Relaxed structures: P6/mmm YGa2(0001) on 6H SiC(0001)B

7 cells of YGa2(0001) on 12 of SiC(0001)B, with [1-540] along [1-100]; the film is strained by −3.3% and −3.3% in the plane and +3.3% along its normal. The learned potential PET-MAD placed the film on the substrate, for up to three pairs of terminations. DFT then relaxed up to 6 Å on each side of the interface, with the rest of the substrate held and the rest of the film rigid, and the same atoms of each slab alone.

The interface (108 C, 42 Ga, 108 Si and 21 Y atoms), relaxed in r2SCAN+rVV10:
279
Lattice="0 10.6495 0 -9.2228 -5.3248 0 0 0 48" pbc="T T F"
C -4.611 -0.888 7.064
C -7.685 4.437 7.064
C -1.537 4.437 7.064
Si -7.685 0.888 7.703
Si -1.537 0.888 7.703
Si -4.611 6.212 7.703
Si -6.09 -1.739 7.954
Si -3.133 -1.739 7.955
Si -4.613 0.819 7.952
Si -9.164 3.585 7.954
Si -6.207 3.586 7.955
Si -3.016 3.585 7.954
Si -0.059 3.586 7.955
Si -7.688 6.144 7.952
Si -1.539 6.144 7.952
C -7.686 -0.871 8.412
C -1.538 -0.871 8.412
C -9.209 1.767 8.409
C -6.163 1.767 8.413
C -3.061 1.767 8.409
C -0.014 1.767 8.413
C -4.612 4.454 8.412
C -6.135 7.091 8.409
C -3.089 7.092 8.413
C -4.611 -0.887 8.77
C -7.686 4.438 8.77
C -1.537 4.438 8.77
Si -7.685 -0.88 10.383
Si -1.537 -0.88 10.383
Si -9.218 1.77 10.383
Si -6.156 1.772 10.384
Si -3.069 1.77 10.383
Si -0.007 1.772 10.384
Si -4.611 4.445 10.383
Si -6.144 7.095 10.383
Si -3.082 7.096 10.384
Si -4.612 -0.889 10.552
Si -7.686 4.436 10.552
Si -1.537 4.436 10.552
C -7.686 -2.663 10.986
C -9.205 0.009 11.035
C -6.167 0.011 11.036
C -3.057 0.009 11.035
C -0.018 0.011 11.036
C -7.688 2.641 11.037
C -1.539 2.641 11.037
C -4.612 2.662 10.986
C -6.131 5.334 11.035
C -3.092 5.335 11.036
C -4.613 7.965 11.037
C -1.538 7.987 10.986
Si -7.686 -2.662 12.929
Si -4.611 -2.662 12.929
Si -6.149 0 12.929
Si -3.074 0 12.929
Si 0 0 12.929
Si -7.686 2.662 12.929
Si -4.611 2.662 12.929
Si -1.537 2.662 12.929
Si -6.149 5.325 12.929
Si -3.074 5.325 12.929
Si 0 5.325 12.929
Si -1.537 7.987 12.929
C -6.149 -3.55 13.56
C -7.686 -0.888 13.56
C -4.611 -0.887 13.56
C -1.537 -0.887 13.56
C -6.149 1.775 13.56
C -3.074 1.775 13.56
C 0 1.775 13.56
C -7.686 4.437 13.56
C -4.611 4.437 13.56
C -1.537 4.437 13.56
C -3.074 7.1 13.56
C 0 7.1 13.56
Si -6.149 -3.55 15.445
Si -7.686 -0.888 15.445
Si -4.611 -0.887 15.445
Si -1.537 -0.887 15.445
Si -6.149 1.775 15.445
Si -3.074 1.775 15.445
Si 0 1.775 15.445
Si -7.686 4.437 15.445
Si -4.611 4.437 15.445
Si -1.537 4.437 15.445
Si -3.074 7.1 15.445
Si 0 7.1 15.445
C -7.686 -4.437 16.071
C -6.149 -1.775 16.071
C -3.074 -1.775 16.071
C -7.686 0.887 16.071
C -4.611 0.887 16.071
C -1.537 0.888 16.071
C -6.149 3.55 16.071
C -3.074 3.55 16.071
C 0 3.55 16.071
C -4.611 6.212 16.071
C -1.537 6.212 16.071
C 0 8.875 16.071
Si -7.686 -4.437 17.957
Si -6.149 -1.775 17.957
Si -3.074 -1.775 17.957
Si -7.686 0.887 17.957
Si -4.611 0.887 17.957
Si -1.537 0.888 17.957
Si -6.149 3.55 17.957
Si -3.074 3.55 17.957
Si 0 3.55 17.957
Si -4.611 6.212 17.957
Si -1.537 6.212 17.957
Si 0 8.875 17.957
C -7.686 -2.662 18.581
C -4.611 -2.662 18.581
C -6.149 0 18.581
C -3.074 0 18.581
C 0 0 18.581
C -7.686 2.662 18.581
C -4.611 2.662 18.581
C -1.537 2.662 18.581
C -6.149 5.325 18.581
C -3.074 5.325 18.581
C 0 5.325 18.581
C -1.537 7.987 18.581
Si -7.686 -2.662 20.472
Si -4.611 -2.662 20.472
Si -6.149 0 20.472
Si -3.074 0 20.472
Si 0 0 20.472
Si -7.686 2.662 20.472
Si -4.611 2.662 20.472
Si -1.537 2.662 20.472
Si -6.149 5.325 20.472
Si -3.074 5.325 20.472
Si 0 5.325 20.472
Si -1.537 7.987 20.472
C -7.686 -4.437 21.103
C -6.149 -1.775 21.103
C -3.074 -1.775 21.103
C -7.686 0.887 21.103
C -4.611 0.887 21.103
C -1.537 0.888 21.103
C -6.149 3.55 21.103
C -3.074 3.55 21.103
C 0 3.55 21.103
C -4.611 6.212 21.103
C -1.537 6.212 21.103
C 0 8.875 21.103
Si -7.686 -4.437 22.988
Si -6.149 -1.775 22.988
Si -3.074 -1.775 22.988
Si -7.686 0.887 22.988
Si -4.611 0.887 22.988
Si -1.537 0.888 22.988
Si -6.149 3.55 22.988
Si -3.074 3.55 22.988
Si 0 3.55 22.988
Si -4.611 6.212 22.988
Si -1.537 6.212 22.988
Si 0 8.875 22.988
C -7.691 -0.885 23.598
C -4.612 -0.887 23.611
C -1.533 -0.886 23.608
C -9.219 1.777 23.603
C -6.15 1.779 23.617
C -3.077 1.777 23.619
C 0.001 1.777 23.608
C -7.685 4.438 23.622
C -4.614 4.437 23.632
C -1.538 4.438 23.599
C -6.15 7.094 23.609
C -3.076 7.096 23.602
Si -7.688 -0.877 25.474
Si -4.608 -0.894 25.508
Si -1.535 -0.875 25.498
Si -6.161 1.79 25.515
Si -3.077 1.774 25.522
Si -0.001 1.784 25.497
Si -7.689 4.44 25.525
Si -4.627 4.426 25.542
Si -1.553 4.429 25.477
Si -6.141 7.097 25.501
Si -3.098 7.098 25.487
Si -0.001 7.119 25.483
C -9.221 -5.309 26.134
C -4.622 -2.67 26.106
C -7.675 -2.643 26.087
C -6.167 0.008 26.088
C -3.06 -0.006 26.121
C -1.535 2.674 26.107
C -3.078 5.313 26.128
C -0.018 5.335 26.085
C -1.549 7.988 26.073
C -7.698 2.67 26.152
C -4.624 2.656 26.172
C -6.16 5.324 26.177
Si -0.171 5.422 27.935
Si -1.615 7.875 27.929
Si -9.163 -5.176 28.033
Si -7.609 -2.572 27.966
Si -4.632 -2.645 28.023
Si -6.158 -0.04 27.967
Si -3.058 -0.008 28.036
Si -1.486 2.671 28
Si -2.961 5.364 28.017
Si -4.621 2.523 28.096
Si -7.741 2.643 28.073
Si -6.265 5.377 28.1
C -4.611 -0.897 28.556
C -3.12 7.104 28.605
C -6.13 -3.512 28.727
C -9.159 -3.408 28.655
C -6.219 1.691 28.747
C -3.02 1.744 28.655
C -1.526 4.421 28.749
C -0.073 7.15 28.683
C -7.768 4.432 28.781
Y -0.83 9.223 30.305
Y -6.326 3.435 30.574
Y -7.732 -3.55 30.668
Y -5.013 -0.097 30.715
Y -9.043 0.369 30.679
Y -2.366 2.853 30.679
Y -3.998 6.541 30.669
Ga -3.289 -1.827 32.385
Ga -7.222 -1.129 32.41
Ga -0.705 1.117 32.502
Ga -8.532 2.673 32.55
Ga -4.602 1.982 32.713
Ga -4.18 4.266 32.696
Ga -5.993 5.747 32.677
Ga -0.207 3.425 32.824
Ga -1.971 5.004 32.793
Ga -1.552 7.293 32.763
Ga -6.805 1.155 32.932
Ga -8.177 4.958 32.946
Ga -5.476 -2.6 32.979
Ga -2.875 0.42 32.96
Y -7.719 -3.371 34.832
Y -5.062 -0.348 34.85
Y -9.014 0.415 34.823
Y -2.415 2.711 34.837
Y -6.374 3.452 34.832
Y -3.733 6.516 34.835
Y -1.128 9.513 34.827
Ga -5.503 -2.625 36.934
Ga -3.307 -1.865 36.916
Ga -7.26 -1.104 36.916
Ga -2.868 0.418 36.934
Ga -6.82 1.178 36.934
Ga -0.672 1.178 36.916
Ga -4.625 1.939 36.916
Ga -8.577 2.7 36.916
Ga -0.232 3.461 36.934
Ga -4.185 4.221 36.934
Ga -8.138 4.982 36.934
Ga -1.99 4.981 36.916
Ga -5.942 5.742 36.916
Ga -1.55 7.264 36.934
Y -7.698 -3.388 39.016
Y -5.062 -0.345 39.016
Y -9.015 0.415 39.016
Y -2.427 2.697 39.016
Y -6.38 3.458 39.016
Y -3.745 6.501 39.016
Y -1.11 9.544 39.016
Ga -3.31 -1.868 40.944
Ga -7.263 -1.107 40.944
Ga -0.675 1.175 40.944
Ga -4.628 1.935 40.944
Ga -8.58 2.696 40.944
Ga -1.993 4.978 40.944
Ga -5.945 5.739 40.944
Ga -5.506 -2.629 40.954
Ga -2.871 0.414 40.954
Ga -6.824 1.175 40.954
Ga -0.236 3.457 40.954
Ga -4.189 4.218 40.954
Ga -8.141 4.978 40.954
Ga -1.554 7.26 40.954

The strained slab of P6/mmm YGa2(0001) alone (42 Ga and 21 Y atoms), relaxed in r2SCAN+rVV10:
63
Lattice="0 10.6495 0 -9.2228 -5.3248 0 0 0 24" pbc="T T F"
Y -7.788 -3.318 6.832
Y -5.152 -0.276 6.831
Y -9.104 0.482 6.83
Y -2.516 2.765 6.831
Y -6.468 3.529 6.831
Y -3.836 6.571 6.832
Y -1.201 9.617 6.831
Ga -3.394 -1.796 8.682
Ga -7.346 -1.034 8.681
Ga -0.759 1.248 8.684
Ga -4.712 2.008 8.679
Ga -8.664 2.768 8.675
Ga -2.077 5.051 8.679
Ga -6.03 5.811 8.683
Ga -5.593 -2.557 9.055
Ga -2.959 0.487 9.057
Ga -6.911 1.248 9.063
Ga -0.323 3.53 9.057
Ga -4.275 4.29 9.058
Ga -8.229 5.049 9.06
Ga -1.64 7.333 9.059
Y -7.784 -3.314 10.998
Y -5.148 -0.273 10.998
Y -9.103 0.488 10.997
Y -2.513 2.77 10.998
Y -6.466 3.531 10.998
Y -3.831 6.574 10.998
Y -1.199 9.616 10.998
Ga -5.587 -2.553 13.109
Ga -3.391 -1.793 13.09
Ga -7.344 -1.032 13.09
Ga -2.952 0.49 13.109
Ga -0.756 1.25 13.09
Ga -6.904 1.25 13.109
Ga -4.709 2.011 13.09
Ga -8.662 2.771 13.09
Ga -0.317 3.532 13.109
Ga -4.269 4.293 13.109
Ga -8.222 5.054 13.109
Ga -2.074 5.053 13.09
Ga -6.027 5.814 13.09
Ga -1.634 7.336 13.109
Y -7.782 -3.316 15.19
Y -5.147 -0.273 15.19
Y -9.099 0.487 15.19
Y -2.512 2.769 15.19
Y -6.464 3.53 15.19
Y -3.829 6.573 15.19
Y -1.194 9.615 15.19
Ga -5.591 -2.557 17.129
Ga -3.394 -1.796 17.119
Ga -7.347 -1.036 17.119
Ga -2.956 0.486 17.129
Ga -6.908 1.247 17.129
Ga -0.759 1.246 17.119
Ga -4.712 2.007 17.119
Ga -8.665 2.768 17.119
Ga -0.321 3.529 17.129
Ga -4.273 4.289 17.129
Ga -8.226 5.05 17.129
Ga -2.077 5.05 17.119
Ga -6.029 5.811 17.119
Ga -1.638 7.332 17.129

The interface (108 C, 42 Ga, 108 Si and 21 Y atoms), relaxed in r2SCAN+rVV10:
279
Lattice="0 10.6495 0 -9.2228 -5.3248 0 0 0 46.08" pbc="T T F"
Si -7.684 -4.395 6.51
Si -9.185 -1.8 6.51
Si -6.187 -1.801 6.51
Si -4.61 0.93 6.51
Si -6.111 3.525 6.51
Si -3.112 3.524 6.51
Si -1.536 6.254 6.51
Si -3.037 8.85 6.51
Si -0.038 8.849 6.51
C -9.197 -3.539 6.796
C -6.17 -3.541 6.792
C -7.686 -0.921 6.795
C -4.612 -0.891 6.758
C -6.123 1.786 6.796
C -3.096 1.784 6.792
C -7.687 4.434 6.758
C -4.611 4.404 6.795
C -1.538 4.434 6.758
C -3.049 7.111 6.796
C -0.021 7.109 6.792
C -1.537 9.728 6.795
Si -7.685 -0.881 8.677
Si -1.537 -0.881 8.677
Si -9.216 1.769 8.676
Si -6.155 1.771 8.678
Si -3.067 1.769 8.676
Si -0.006 1.771 8.678
Si -4.611 4.443 8.677
Si -6.141 7.094 8.676
Si -3.08 7.096 8.678
Si -4.612 -0.888 8.768
Si -7.686 4.436 8.768
Si -1.538 4.436 8.768
C -7.685 -2.663 9.329
C -9.219 0 9.311
C -6.152 0.002 9.311
C -3.071 0 9.311
C -0.004 0.002 9.311
C -7.687 2.658 9.311
C -4.61 2.662 9.329
C -1.538 2.658 9.311
C -6.145 5.325 9.311
C -3.078 5.327 9.311
C -4.612 7.982 9.311
C -1.536 7.986 9.329
Si -7.686 -2.662 11.216
Si -4.611 -2.662 11.216
Si -6.149 0 11.216
Si -3.074 0 11.216
Si 0 0 11.216
Si -7.686 2.662 11.216
Si -4.611 2.662 11.216
Si -1.537 2.662 11.216
Si -6.149 5.325 11.216
Si -3.074 5.325 11.216
Si 0 5.325 11.216
Si -1.537 7.987 11.216
C -6.149 -3.55 11.847
C -7.686 -0.888 11.847
C -4.611 -0.887 11.847
C -1.537 -0.887 11.847
C -6.149 1.775 11.847
C -3.074 1.775 11.847
C 0 1.775 11.847
C -7.686 4.437 11.847
C -4.611 4.437 11.847
C -1.537 4.437 11.847
C -3.074 7.1 11.847
C 0 7.1 11.847
Si -6.149 -3.55 13.731
Si -7.686 -0.888 13.731
Si -4.611 -0.887 13.731
Si -1.537 -0.887 13.731
Si -6.149 1.775 13.731
Si -3.074 1.775 13.731
Si 0 1.775 13.731
Si -7.686 4.437 13.731
Si -4.611 4.437 13.731
Si -1.537 4.437 13.731
Si -3.074 7.1 13.731
Si 0 7.1 13.731
C -7.686 -4.437 14.358
C -6.149 -1.775 14.358
C -3.074 -1.775 14.358
C -7.686 0.887 14.358
C -4.611 0.887 14.358
C -1.537 0.888 14.358
C -6.149 3.55 14.358
C -3.074 3.55 14.358
C 0 3.55 14.358
C -4.611 6.212 14.358
C -1.537 6.212 14.358
C 0 8.875 14.358
Si -7.686 -4.437 16.243
Si -6.149 -1.775 16.243
Si -3.074 -1.775 16.243
Si -7.686 0.887 16.243
Si -4.611 0.887 16.243
Si -1.537 0.888 16.243
Si -6.149 3.55 16.243
Si -3.074 3.55 16.243
Si 0 3.55 16.243
Si -4.611 6.212 16.243
Si -1.537 6.212 16.243
Si 0 8.875 16.243
C -7.686 -2.662 16.867
C -4.611 -2.662 16.867
C -6.149 0 16.867
C -3.074 0 16.867
C 0 0 16.867
C -7.686 2.662 16.867
C -4.611 2.662 16.867
C -1.537 2.662 16.867
C -6.149 5.325 16.867
C -3.074 5.325 16.867
C 0 5.325 16.867
C -1.537 7.987 16.867
Si -7.686 -2.662 18.758
Si -4.611 -2.662 18.758
Si -6.149 0 18.758
Si -3.074 0 18.758
Si 0 0 18.758
Si -7.686 2.662 18.758
Si -4.611 2.662 18.758
Si -1.537 2.662 18.758
Si -6.149 5.325 18.758
Si -3.074 5.325 18.758
Si 0 5.325 18.758
Si -1.537 7.987 18.758
C -7.686 -4.437 19.39
C -6.149 -1.775 19.39
C -3.074 -1.775 19.39
C -7.686 0.887 19.39
C -4.611 0.887 19.39
C -1.537 0.888 19.39
C -6.149 3.55 19.39
C -3.074 3.55 19.39
C 0 3.55 19.39
C -4.611 6.212 19.39
C -1.537 6.212 19.39
C 0 8.875 19.39
Si -7.686 -4.437 21.274
Si -6.149 -1.775 21.274
Si -3.074 -1.775 21.274
Si -7.686 0.887 21.274
Si -4.611 0.887 21.274
Si -1.537 0.888 21.274
Si -6.149 3.55 21.274
Si -3.074 3.55 21.274
Si 0 3.55 21.274
Si -4.611 6.212 21.274
Si -1.537 6.212 21.274
Si 0 8.875 21.274
C -6.149 -3.55 21.901
C -7.686 -0.888 21.901
C -4.611 -0.887 21.901
C -1.537 -0.887 21.901
C -6.149 1.775 21.901
C -3.074 1.775 21.901
C 0 1.775 21.901
C -7.686 4.437 21.901
C -4.611 4.437 21.901
C -1.537 4.437 21.901
C -3.074 7.1 21.901
C 0 7.1 21.901
Si -9.22 -3.542 23.79
Si -7.657 -0.894 23.788
Si -4.607 -0.89 23.816
Si -1.542 -0.875 23.785
Si -9.211 1.773 23.783
Si -6.153 1.767 23.81
Si -3.084 1.768 23.8
Si -7.695 4.429 23.791
Si -4.623 4.423 23.768
Si -1.534 4.428 23.771
Si -6.137 7.102 23.797
Si -3.076 7.111 23.773
C -3.08 5.326 24.328
C -7.676 -2.666 24.427
C -9.205 -0.018 24.363
C -3.078 -0.002 24.437
C -0.002 0.012 24.4
C -4.62 2.659 24.415
C -1.542 2.666 24.42
C -6.155 5.319 24.381
C -1.526 7.991 24.372
C -6.136 0 24.458
C -7.695 2.656 24.457
C -4.597 7.978 24.454
Si -9.131 -0.081 26.215
Si -6.164 5.319 26.25
Si -3.153 5.316 26.165
Si -1.525 8.055 26.237
Si -9.213 -5.306 26.289
Si -7.674 -2.677 26.335
Si -1.553 2.639 26.32
Si -4.611 2.668 26.325
Si -6.129 -0.029 26.401
Si -3.051 -0.01 26.361
Si -7.706 2.694 26.393
Si -4.592 7.961 26.396
C -1.558 4.506 26.846
C -4.6 4.457 26.905
C -2.969 7.047 26.907
C -0.064 7.011 26.921
C -1.523 9.758 26.938
C -7.669 -0.893 27.003
C -6.166 1.779 27.027
C -3.091 1.781 26.992
C -0.019 1.8 26.965
C -7.707 4.468 26.995
C -6.126 7.05 27.006
C -4.598 -0.936 27.061
Si -1.515 6.106 27.925
Y -2.863 3.576 28.779
Si -9.173 -3.322 28.946
Si -5.761 2.505 28.855
Y -6.599 -2.099 28.961
Y -6.05 5.182 28.956
Y -0.31 9.907 29.034
Y -4.077 0.374 29.129
Y -8.194 1.138 29.182
Y -3.204 7.567 29.387
Ga -8.988 -1.322 30.735
Ga -1.858 1.398 30.828
Ga -3.654 5.098 31.115
Ga -0.803 8.008 31.153
Ga -6.1 1.871 31.263
Ga -7.605 5.965 31.298
Ga -4.778 -1.614 31.351
Ga -2.482 -0.901 31.392
Ga -7.807 3.576 31.45
Ga -5.341 6.728 31.444
Ga -6.797 -0.38 31.486
Ga -3.842 2.695 31.534
Ga -1.328 5.715 31.471
Ga -0.015 2.091 32.244
Y -8.332 1.309 33.424
Y -5.646 4.295 33.424
Y -3.04 7.344 33.38
Y -6.903 -2.49 33.516
Y -4.38 0.493 33.478
Y -1.864 3.655 33.466
Y -0.426 10.282 33.452
Ga -9.204 -3.29 35.554
Ga -4.812 -1.769 35.572
Ga -8.764 -1.008 35.572
Ga -2.616 -1.008 35.554
Ga -6.569 -0.248 35.554
Ga -2.177 1.274 35.572
Ga -6.129 2.035 35.572
Ga -3.934 2.795 35.554
Ga -7.886 3.556 35.554
Ga -3.494 5.077 35.572
Ga -7.447 5.838 35.572
Ga -1.299 5.838 35.554
Ga -5.251 6.598 35.554
Ga -0.859 8.12 35.572
Y -7.007 -2.532 37.654
Y -4.372 0.511 37.654
Y -8.324 1.272 37.654
Y -1.736 3.554 37.654
Y -5.689 4.314 37.654
Y -3.054 7.357 37.654
Y -0.419 10.4 37.654
Ga -9.207 -3.294 39.583
Ga -4.815 -1.772 39.593
Ga -8.768 -1.012 39.593
Ga -2.619 -1.012 39.583
Ga -6.572 -0.251 39.583
Ga -2.18 1.27 39.593
Ga -6.133 2.031 39.593
Ga -3.937 2.792 39.583
Ga -7.889 3.552 39.583
Ga -3.498 5.074 39.593
Ga -7.45 5.835 39.593
Ga -1.302 5.834 39.583
Ga -5.254 6.595 39.583
Ga -0.863 8.117 39.593

The interface (108 C, 42 Ga, 108 Si and 21 Y atoms), relaxed in r2SCAN+rVV10:
279
Lattice="0 10.6495 0 -9.2228 -5.3248 0 0 0 46.08" pbc="T T F"
Si -9.22 -3.493 6.603
Si -7.732 -0.913 6.604
Si -4.566 -0.912 6.602
Si -1.584 -0.913 6.604
Si -6.146 1.832 6.603
Si -7.64 4.412 6.602
Si -4.658 4.412 6.604
Si -1.491 4.412 6.602
Si -3.071 7.157 6.603
C -6.149 0.001 6.826
C -0.001 0.001 6.826
C -3.075 5.326 6.826
C -7.698 -2.652 6.854
C -4.592 -2.651 6.857
C -3.075 -0.018 6.855
C -7.666 2.674 6.857
C -4.624 2.672 6.854
C -1.518 2.674 6.857
C -6.149 5.307 6.855
C -0.001 5.307 6.855
C -1.55 7.997 6.854
Si -7.658 -2.677 8.717
Si -4.638 -2.677 8.718
Si -3.075 0.032 8.717
Si -7.712 2.648 8.718
Si -4.584 2.648 8.717
Si -1.563 2.648 8.718
Si -6.149 5.357 8.717
Si 0 5.357 8.717
Si -1.51 7.972 8.717
Si -6.149 0.001 8.829
Si 0 0.001 8.829
Si -3.074 5.326 8.829
C -6.148 -3.548 9.383
C -7.691 -0.889 9.363
C -4.607 -0.889 9.364
C -1.542 -0.889 9.363
C -6.148 1.78 9.364
C -3.074 1.777 9.383
C 0 1.78 9.364
C -7.681 4.436 9.364
C -4.616 4.436 9.363
C -1.533 4.436 9.364
C -3.074 7.105 9.364
C 0 7.101 9.383
Si -6.149 -3.55 11.264
Si -7.686 -0.888 11.264
Si -4.611 -0.887 11.264
Si -1.537 -0.887 11.264
Si -6.149 1.775 11.264
Si -3.074 1.775 11.264
Si 0 1.775 11.264
Si -7.686 4.437 11.264
Si -4.611 4.437 11.264
Si -1.537 4.437 11.264
Si -3.074 7.1 11.264
Si 0 7.1 11.264
C -7.686 -4.437 11.89
C -6.149 -1.775 11.89
C -3.074 -1.775 11.89
C -7.686 0.887 11.89
C -4.611 0.887 11.89
C -1.537 0.888 11.89
C -6.149 3.55 11.89
C -3.074 3.55 11.89
C 0 3.55 11.89
C -4.611 6.212 11.89
C -1.537 6.212 11.89
C 0 8.875 11.89
Si -7.686 -4.437 13.776
Si -6.149 -1.775 13.776
Si -3.074 -1.775 13.776
Si -7.686 0.887 13.776
Si -4.611 0.887 13.776
Si -1.537 0.888 13.776
Si -6.149 3.55 13.776
Si -3.074 3.55 13.776
Si 0 3.55 13.776
Si -4.611 6.212 13.776
Si -1.537 6.212 13.776
Si 0 8.875 13.776
C -7.686 -2.662 14.4
C -4.611 -2.662 14.4
C -6.149 0 14.4
C -3.074 0 14.4
C 0 0 14.4
C -7.686 2.662 14.4
C -4.611 2.662 14.4
C -1.537 2.662 14.4
C -6.149 5.325 14.4
C -3.074 5.325 14.4
C 0 5.325 14.4
C -1.537 7.987 14.4
Si -7.686 -2.662 16.291
Si -4.611 -2.662 16.291
Si -6.149 0 16.291
Si -3.074 0 16.291
Si 0 0 16.291
Si -7.686 2.662 16.291
Si -4.611 2.662 16.291
Si -1.537 2.662 16.291
Si -6.149 5.325 16.291
Si -3.074 5.325 16.291
Si 0 5.325 16.291
Si -1.537 7.987 16.291
C -7.686 -4.437 16.922
C -6.149 -1.775 16.922
C -3.074 -1.775 16.922
C -7.686 0.887 16.922
C -4.611 0.887 16.922
C -1.537 0.888 16.922
C -6.149 3.55 16.922
C -3.074 3.55 16.922
C 0 3.55 16.922
C -4.611 6.212 16.922
C -1.537 6.212 16.922
C 0 8.875 16.922
Si -7.686 -4.437 18.807
Si -6.149 -1.775 18.807
Si -3.074 -1.775 18.807
Si -7.686 0.887 18.807
Si -4.611 0.887 18.807
Si -1.537 0.888 18.807
Si -6.149 3.55 18.807
Si -3.074 3.55 18.807
Si 0 3.55 18.807
Si -4.611 6.212 18.807
Si -1.537 6.212 18.807
Si 0 8.875 18.807
C -6.149 -3.55 19.433
C -7.686 -0.888 19.433
C -4.611 -0.887 19.433
C -1.537 -0.887 19.433
C -6.149 1.775 19.433
C -3.074 1.775 19.433
C 0 1.775 19.433
C -7.686 4.437 19.433
C -4.611 4.437 19.433
C -1.537 4.437 19.433
C -3.074 7.1 19.433
C 0 7.1 19.433
Si -6.149 -3.55 21.319
Si -7.686 -0.888 21.319
Si -4.611 -0.887 21.319
Si -1.537 -0.887 21.319
Si -6.149 1.775 21.319
Si -3.074 1.775 21.319
Si 0 1.775 21.319
Si -7.686 4.437 21.319
Si -4.611 4.437 21.319
Si -1.537 4.437 21.319
Si -3.074 7.1 21.319
Si 0 7.1 21.319
C -7.686 -2.662 21.943
C -4.611 -2.662 21.943
C -6.149 0 21.943
C -3.074 0 21.943
C 0 0 21.943
C -7.686 2.662 21.943
C -4.611 2.662 21.943
C -1.537 2.662 21.943
C -6.149 5.325 21.943
C -3.074 5.325 21.943
C 0 5.325 21.943
C -1.537 7.987 21.943
Si -7.654 -2.668 23.84
Si -9.2 0.002 23.831
Si -6.141 -0.002 23.846
Si -3.083 -0.006 23.824
Si -7.672 2.671 23.833
Si -4.61 2.667 23.835
Si -1.524 2.663 23.821
Si -9.204 5.312 23.823
Si -3.071 5.331 23.848
Si -4.608 7.98 23.845
Si -1.541 7.982 23.839
Si -6.131 5.329 23.873
C -9.2 -3.562 24.412
C -9.213 1.782 24.445
C -6.147 1.784 24.447
C -3.062 1.776 24.413
C -1.517 4.451 24.44
C -7.679 -0.904 24.496
C -4.611 -0.906 24.456
C -1.534 -0.879 24.454
C -7.673 4.438 24.484
C -4.584 4.43 24.523
C -6.126 7.103 24.517
C -3.073 7.1 24.494
Si -9.127 -3.608 26.256
Si -3.127 1.728 26.267
Si -9.221 1.786 26.32
Si -6.144 1.762 26.345
Si -1.498 4.489 26.301
Si -1.544 9.716 26.322
Si -7.653 -0.862 26.407
Si -4.59 -0.888 26.359
Si -7.709 4.453 26.399
Si -3.067 7.107 26.417
Si -4.589 4.44 26.456
Si -6.122 7.102 26.468
C -4.6 0.88 26.862
C -1.52 0.958 26.936
C -7.678 -4.418 27.026
C -3.061 -1.743 27.038
C -7.671 0.886 26.981
C -6.151 3.54 27.021
C -2.937 3.476 26.981
C -0.047 3.469 26.965
C -1.512 6.224 26.989
C -0.017 8.898 27.022
C -6.124 -1.75 27.13
C -4.588 6.189 27.135
Si -1.447 2.559 28.013
Y -8.303 2.179 28.937
Si -5.616 2.977 28.931
Si -1.679 6.701 28.942
Y -1.407 -0.445 29.033
Y -5.349 0.334 29.012
Y -7.848 -2.096 29.072
Y -4.242 7.846 29.118
Y -6.723 5.346 29.161
Y -3.224 4.402 29.297
Ga -1.133 2.624 30.491
Ga -0.583 5.089 30.604
Ga -3.54 -0.538 31.162
Ga -8.803 4.187 31.207
Ga -6.374 -3.428 31.304
Ga -7.581 0.278 31.28
Ga -3.188 1.804 31.387
Ga -8.645 -4.093 31.501
Ga -4.598 5.734 31.5
Ga -1.771 8.594 31.532
Ga -5.782 -1.211 31.566
Ga -7.082 2.596 31.599
Ga -4.91 3.414 31.609
Ga -2.335 6.311 31.771
Y -1.43 0.312 33.434
Y -5.323 1.049 33.435
Y -0.058 7.115 33.421
Y -7.97 -1.941 33.483
Y -2.732 4.054 33.457
Y -6.747 4.935 33.474
Y -4.089 7.94 33.492
Ga -6.248 -3.492 35.544
Ga -3.613 -0.449 35.544
Ga -7.565 0.311 35.544
Ga -0.978 2.593 35.544
Ga -4.93 3.354 35.544
Ga -8.883 4.115 35.544
Ga -2.295 6.397 35.544
Ga -8.443 -4.253 35.562
Ga -5.808 -1.21 35.562
Ga -3.173 1.833 35.562
Ga -7.126 2.594 35.562
Ga -0.538 4.876 35.562
Ga -4.491 5.636 35.562
Ga -1.856 8.679 35.562
Y -8.003 -1.973 37.644
Y -1.415 0.309 37.644
Y -5.368 1.07 37.644
Y -2.733 4.113 37.644
Y -6.686 4.873 37.644
Y -0.098 7.155 37.644
Y -4.051 7.916 37.644
Ga -8.447 -4.256 39.583
Ga -6.251 -3.496 39.573
Ga -5.812 -1.214 39.583
Ga -3.616 -0.453 39.573
Ga -7.568 0.308 39.573
Ga -3.177 1.829 39.583
Ga -7.13 2.59 39.583
Ga -0.981 2.59 39.573
Ga -4.933 3.35 39.573
Ga -8.886 4.111 39.573
Ga -0.542 4.872 39.583
Ga -4.495 5.633 39.583
Ga -2.298 6.393 39.573
Ga -1.859 8.675 39.583
